Relaxed crystal structures

Y2NiN2 (I4/mmm), relaxed in r2SCAN:
{"group": "I4/mmm", "cell": {"a": 3.448, "c": 12.001}, "sites": [["Y", "4e", 0, 0, 0.3491], ["Ni", "2a", 0, 0, 0], ["N", "4e", 0, 0, 0.1569]]}

Ce2NiN2 (I4/mmm), relaxed in r2SCAN:
{"group": "I4/mmm", "cell": {"a": 3.582, "c": 11.783}, "sites": [["Ce", "4e", 0, 0, 0.3544], ["Ni", "2a", 0, 0, 0], ["N", "4e", 0, 0, 0.1586]]}

Zr2NiC2 (I4/mmm), relaxed in r2SCAN:
{"group": "I4/mmm", "cell": {"a": 3.318, "c": 11.858}, "sites": [["Zr", "4e", 0, 0, 0.3461], ["Ni", "2a", 0, 0, 0], ["C", "4e", 0, 0, 0.1583]]}

Nb2NiC2 (I4/mmm), relaxed in r2SCAN:
{"group": "I4/mmm", "cell": {"a": 3.148, "c": 11.582}, "sites": [["Nb", "4e", 0, 0, 0.3458], ["Ni", "2a", 0, 0, 0], ["C", "4e", 0, 0, 0.162]]}

Ti2NiC2 (I4/mmm), relaxed in r2SCAN:
{"group": "I4/mmm", "cell": {"a": 3.038, "c": 11.645}, "sites": [["Ti", "4e", 0, 0, 0.3391], ["Ni", "2a", 0, 0, 0], ["C", "4e", 0, 0, 0.1603]]}

Mo2NiC2 (I4/mmm), relaxed in r2SCAN:
{"group": "I4/mmm", "cell": {"a": 3.062, "c": 11.612}, "sites": [["Mo", "4e", 0, 0, 0.3376], ["Ni", "2a", 0, 0, 0], ["C", "4e", 0, 0, 0.1587]]}
